Relaxed crystal structures

LuSc3O6 (R-3m), relaxed in r2SCAN:
{"group": "R-3m", "cell": {"a": 3.402, "c": 35.868}, "sites": [["Lu", "3a", 0, 0, 0], ["Sc", "3b", 0, 0, 0.5], ["Sc", "6c", 0, 0, 0.2448], ["O", "6c", 0, 0, 0.1391], ["O", "6c", 0, 0, 0.3033], ["O", "6c", 0, 0, 0.4192]]}

LuSc3O6 (Ia-3), relaxed in r2SCAN:
{"group": "Ia-3", "cell": {"a": 9.969}, "sites": [["Lu", "8b", 0.25, 0.25, 0.25], ["Sc", "24d", 0.9676, 0, 0.25], ["O", "48e", 0.396, 0.1501, 0.3819]]}

LuSc3O6 (R-3), relaxed in r2SCAN:
{"group": "R-3", "cell": {"a": 9.003, "c": 10.681}, "sites": [["Lu", "3a", 0, 0, 0], ["Lu", "3b", 0, 0, 0.5], ["Sc", "18f", 0.038, 0.2647, 0.2106], ["O", "18f", 0.0214, 0.2208, 0.3986], ["O", "18f", 0.1904, 0.1631, 0.1347]]}

LuSc3O6 (Ibca), relaxed in r2SCAN:
{"group": "Ibca", "cell": {"a": 9.99, "b": 9.968, "c": 9.951}, "sites": [["Sc", "8b", 0.25, 0.25, 0.25], ["Lu", "8c", 0.9658, 0, 0.25], ["Sc", "8d", 0.25, 0.9621, 0], ["Sc", "8e", 0, 0.25, 0.9656], ["O", "16f", 0.3891, 0.1591, 0.3829], ["O", "16f", 0.3767, 0.3878, 0.1515], ["O", "16f", 0.1548, 0.3806, 0.3947]]}

LuSc3O6 (Pcca), relaxed in r2SCAN:
{"group": "Pcca", "cell": {"a": 9.961, "b": 9.969, "c": 9.974}, "sites": [["Lu", "4d", 0.25, 0, 0.964], ["Lu", "4c", 0, 0.4648, 0.25], ["Sc", "4e", 0.25, 0.5, 0.0332], ["Sc", "4c", 0, 0.9627, 0.25], ["Sc", "8f", 0.2501, 0.2498, 0.2482], ["Sc", "8f", 0.9637, 0.25, -0.0007], ["O", "8f", 0.3871, 0.3787, 0.1503], ["O", "8f", 0.384, 0.1582, 0.3869], ["O", "8f", 0.1592, 0.3875, 0.3821], ["O", "8f", 0.895, 0.8786, 0.6559], ["O", "8f", 0.8799, 0.6559, 0.8965], ["O", "8f", 0.6516, 0.8894, 0.8777]]}

LuSc3O6 (I212121), relaxed in r2SCAN:
{"group": "I2_12_12_1", "cell": {"a": 9.973, "b": 9.981, "c": 9.954}, "sites": [["Lu", "4a", 0.9682, 0, 0.25], ["Lu", "4b", 0.25, 0.4635, 0], ["Sc", "4a", 0.4628, 0, 0.25], ["Sc", "4b", 0.25, 0.9648, 0], ["Sc", "4c", 0, 0.25, 0.9606], ["Sc", "4c", 0, 0.25, 0.4675], ["Sc", "8d", 0.2516, 0.2467, 0.2518], ["O", "8d", 0.3929, 0.1527, 0.3808], ["O", "8d", 0.3841, 0.387, 0.1605], ["O", "8d", 0.1518, 0.3748, 0.3918], ["O", "8d", 0.6092, 0.8386, 0.6179], ["O", "8d", 0.6246, 0.61, 0.8502], ["O", "8d", 0.8456, 0.6178, 0.6094]]}

LuSc3O6 (P1), relaxed in r2SCAN:
{"group": "P1", "cell": {"a": 8.633, "b": 8.61, "c": 8.612, "alpha": 109.21, "beta": 109.38, "gamma": 109.43}, "sites": [["Lu", "1a", 0.25, 0.215, 0.965], ["Lu", "1a", 0.7463, 0.7779, 0.0358], ["Lu", "1a", 0.9619, 0.2502, 0.2193], ["Lu", "1a", 0.2197, 0.9604, 0.2532], ["Sc", "1a", 0.2516, 0.7118, 0.4681], ["Sc", "1a", 0.7505, 0.2851, 0.5393], ["Sc", "1a", 0.0353, 0.7434, 0.7821], ["Sc", "1a", 0.4646, 0.2468, 0.7149], ["Sc", "1a", 0.5366, 0.7488, 0.2922], ["Sc", "1a", 0.7815, 0.0334, 0.7481], ["Sc", "1a", 0.7138, 0.4634, 0.2554], ["Sc", "1a", 0.2839, 0.5325, 0.7504], ["Sc", "1a", 0.5049, 0.5024, 0.507], ["Sc", "1a", 0.4968, -0.0044, -0.0028], ["Sc", "1a", -0.0025, 0.4959, -0.0016], ["Sc", "1a", -0.0015, -0.0052, 0.504], ["O", "1a", 0.5371, 0.773, 0.5492], ["O", "1a", 0.5379, 0.5253, 0.7687], ["O", "1a", 0.7746, 0.5432, 0.5391], ["O", "1a", 0.4712, 0.2324, 0.4611], ["O", "1a", 0.4595, 0.4677, 0.2387], ["O", "1a", 0.2353, 0.4595, 0.4715], ["O", "1a", 0.7192, 0.9862, 0.95], ["O", "1a", 0.9553, 0.718, 0.9824], ["O", "1a", 0.9816, 0.9465, 0.7251], ["O", "1a", 0.2735, 0.001, 0.0377], ["O", "1a", 0.0364, 0.2713, 0.005], ["O", "1a", 0.0107, 0.0405, 0.2811], ["O", "1a", 0.7714, 0.7261, 0.2745], ["O", "1a", 0.2626, 0.7677, 0.7283], ["O", "1a", 0.727, 0.2619, 0.7726], ["O", "1a", 0.2232, 0.2667, 0.7277], ["O", "1a", 0.7245, 0.2216, 0.2722], ["O", "1a", 0.2705, 0.7224, 0.2286], ["O", "1a", 0.9639, 0.5172, 0.2429], ["O", "1a", 0.2421, 0.9628, 0.5216], ["O", "1a", 0.5186, 0.2414, 0.9682], ["O", "1a", 0.0351, 0.4846, 0.7619], ["O", "1a", 0.7627, 0.0344, 0.492], ["O", "1a", 0.4814, 0.7573, 0.0368]]}

LuSc3O6 (P21/m), relaxed in r2SCAN:
{"group": "P2_1/m", "cell": {"a": 5.575, "b": 7.868, "c": 5.282, "beta": 89.46}, "sites": [["Lu", "2e", 0.0639, 0.25, 0.9803], ["Sc", "2e", 0.5543, 0.25, 0.5185], ["Sc", "2c", 0, 0, 0.5], ["Sc", "2b", 0.5, 0, 0], ["O", "2e", 0.4357, 0.25, 0.1561], ["O", "2e", 0.9182, 0.25, 0.3664], ["O", "4f", 0.3143, 0.0806, 0.684], ["O", "4f", 0.8127, 0.0697, 0.8189]]}

LuSc3O6 (R3), relaxed in r2SCAN:
{"group": "R3", "cell": {"a": 14.139, "c": 8.582}, "sites": [["Lu", "3a", 0, 0, 0], ["Lu", "9b", 0.0112, 0.7718, 0.0209], ["Sc", "9b", 0.0015, 0.4972, 0.9976], ["Sc", "9b", 0.0694, 0.1775, 0.6389], ["Sc", "9b", 0.1035, 0.4256, 0.6396], ["Sc", "9b", 0.1774, 0.1061, 0.3591], ["O", "9b", 0.0045, 0.476, 0.7522], ["O", "9b", 0.0058, 0.734, 0.2685], ["O", "9b", 0.0609, 0.3937, 0.3996], ["O", "9b", 0.0622, 0.1606, 0.3896], ["O", "9b", 0.077, 0.9192, 0.8768], ["O", "9b", 0.1502, 0.8122, 0.5732], ["O", "9b", 0.1604, 0.0701, 0.1192], ["O", "9b", 0.1645, 0.1009, 0.6098]]}
